Relaxed structures: Zn0.125Cd0.875Te/Cd0.4375Mg0.5625Te on Zn0.25Cd0.75Te(001)

Each layer is strained to the substrate's lattice, and an alloy is one quasirandom cell.

Bulk Zn0.125Cd0.875Te, strained in its (001) plane (Zn0.125Cd0.875Te), relaxed in r2SCAN+rVV10:
{"group": "C2", "cell": {"a": 12.836, "b": 12.836, "c": 13.09, "beta": 90.0}, "sites": [["Cd", "4c", 0.1226, 0.8756, 0.3725], ["Cd", "4c", 0.1242, 0.1225, 0.6269], ["Cd", "4c", 0.1245, 0.6272, 0.1217], ["Cd", "4c", 0.1255, 0.6272, 0.6281], ["Cd", "4c", 0.1259, 0.1229, 0.1233], ["Cd", "4c", 0.1276, 0.3758, 0.8776], ["Cd", "4c", 0.1277, 0.3741, 0.3723], ["Te", "2a", 0, 0.25, 0], ["Te", "2a", 0, 0.7614, 0], ["Te", "2b", 0, 0.2492, 0.5], ["Te", "2b", 0, 0.7499, 0.5], ["Te", "4c", 0.0002, 0.5002, 0.7525], ["Te", "4c", 0.0055, 0.9943, 0.7578], ["Te", "4c", 0.2431, 0.7554, 0.7601], ["Te", "4c", 0.2439, 0.9944, 0.9926], ["Te", "4c", 0.2495, 0.0003, 0.4979], ["Te", "4c", 0.25, 0.2498, 0.7503], ["Zn", "4c", 0.1222, 0.8749, 0.8776]]}

Bulk Cd0.4375Mg0.5625Te, strained in its (001) plane (7 Cd, 9 Mg and 16 Te atoms), relaxed in r2SCAN+rVV10:
32
Lattice="9.0764 0 0 0 9.0764 0 0 0 13.1352" pbc="T T T"
Mg 4.54 4.54 0.82
Cd 9.065 4.547 0.844
Mg 4.539 9.073 0.824
Cd 9.066 9.073 0.845
Te 6.77 0 2.495
Te 6.769 4.538 2.491
Te 2.298 4.568 2.464
Te 2.296 9.05 2.471
Cd 2.283 2.273 4.113
Mg 6.804 2.269 4.103
Mg 2.279 6.806 4.115
Mg 6.806 6.806 4.107
Te 9.051 2.295 5.743
Te 0.002 6.768 5.714
Te 4.542 6.802 5.743
Te 4.575 2.272 5.774
Mg 4.54 4.544 7.384
Mg 9.073 4.539 7.389
Mg 4.54 9.068 7.364
Cd 9.065 9.062 7.372
Te 2.271 4.541 8.987
Te 6.806 4.576 9.005
Te 6.773 9.047 9.024
Te 2.295 9.074 9.001
Cd 2.278 2.273 10.666
Cd 6.793 2.279 10.651
Cd 2.29 6.804 10.68
Mg 6.803 6.806 10.67
Te 9.071 2.271 12.314
Te 4.577 6.807 12.34
Te 9.055 6.811 12.294
Te 4.538 2.269 12.356

A superlattice of the two layers (30 Cd, 14 Mg, 48 Te and 4 Zn atoms), relaxed in r2SCAN:
96
Lattice="9.0764 0 0 0 9.0764 0 0 0 39.3373" pbc="T T T"
Cd 4.569 0.014 0.812
Zn 9.046 0.032 0.823
Cd 4.574 4.524 0.803
Cd 9.043 4.53 0.781
Te 2.167 0.007 2.314
Te 6.908 0.104 2.426
Te 2.267 4.538 2.403
Te 6.814 4.434 2.516
Cd 2.259 2.245 4.035
Zn 6.833 2.248 4.033
Cd 2.251 6.837 4.02
Cd 6.826 6.832 4.023
Te 4.647 2.256 5.572
Te 8.979 2.268 5.604
Te 0.003 6.807 5.704
Te 4.536 6.813 5.671
Cd 4.555 0.027 7.31
Cd 9.063 0.029 7.32
Cd 4.557 4.506 7.313
Cd 9.064 4.508 7.327
Te 2.271 0.008 8.97
Te 6.808 0.001 8.996
Te 2.265 4.533 8.994
Te 6.816 4.539 9.022
Cd 2.241 2.257 10.666
Cd 6.837 2.256 10.675
Cd 2.238 6.824 10.678
Cd 6.834 6.823 10.683
Te 4.538 2.271 12.289
Te 4.544 6.806 12.32
Te 0.002 2.173 12.389
Te 9.065 6.917 12.418
Cd 4.564 0.017 13.973
Zn 9.055 0.026 13.961
Cd 4.57 4.522 13.97
Cd 9.055 4.531 13.959
Te 2.166 0.008 15.479
Te 6.913 0.106 15.568
Te 2.274 4.539 15.588
Te 6.814 4.433 15.676
Cd 2.271 2.238 17.211
Zn 6.833 2.24 17.187
Cd 2.262 6.846 17.191
Cd 6.815 6.84 17.169
Te 4.661 2.238 18.749
Te 8.977 2.26 18.763
Te 4.544 6.827 18.852
Te 9.069 6.814 18.855
Mg 4.565 0.023 20.442
Mg 4.565 4.507 20.392
Cd 9.049 0.026 20.491
Cd 9.048 4.51 20.474
Te 6.761 0.002 22.149
Te 2.32 4.544 22.051
Te 6.75 4.529 22.12
Te 2.31 9.067 22.081
Cd 2.29 2.275 23.747
Mg 6.797 2.273 23.742
Mg 2.281 6.798 23.706
Mg 6.792 6.796 23.737
Te 0.007 6.764 25.32
Te 4.577 2.272 25.415
Te 9.049 2.298 25.372
Te 4.527 6.802 25.36
Mg 9.071 4.546 27.012
Mg 4.543 4.551 27.005
Mg 4.541 9.06 26.99
Cd 9.065 9.055 26.998
Te 2.273 4.539 28.605
Te 6.803 4.574 28.628
Te 2.299 9.071 28.63
Te 6.767 9.04 28.657
Cd 2.284 2.276 30.299
Cd 6.783 2.279 30.288
Cd 2.29 6.796 30.309
Mg 6.787 6.796 30.299
Te 9.071 2.274 31.947
Te 9.044 6.8 31.911
Te 4.534 2.283 32.014
Te 4.573 6.79 31.983
Mg 4.535 4.548 33.638
Cd 9.066 4.551 33.62
Mg 4.535 9.063 33.587
Cd 9.066 9.062 33.599
Te 2.293 9.023 35.232
Te 6.77 9.066 35.244
Te 6.787 4.548 35.294
Te 2.276 4.588 35.282
Cd 2.244 2.247 36.877
Mg 6.837 2.247 36.857
Mg 2.234 6.829 36.948
Mg 6.831 6.829 36.898
Te 4.578 2.267 38.459
Te 4.556 6.809 38.486
Te 9.042 2.16 38.555
Te 9.045 6.93 38.59
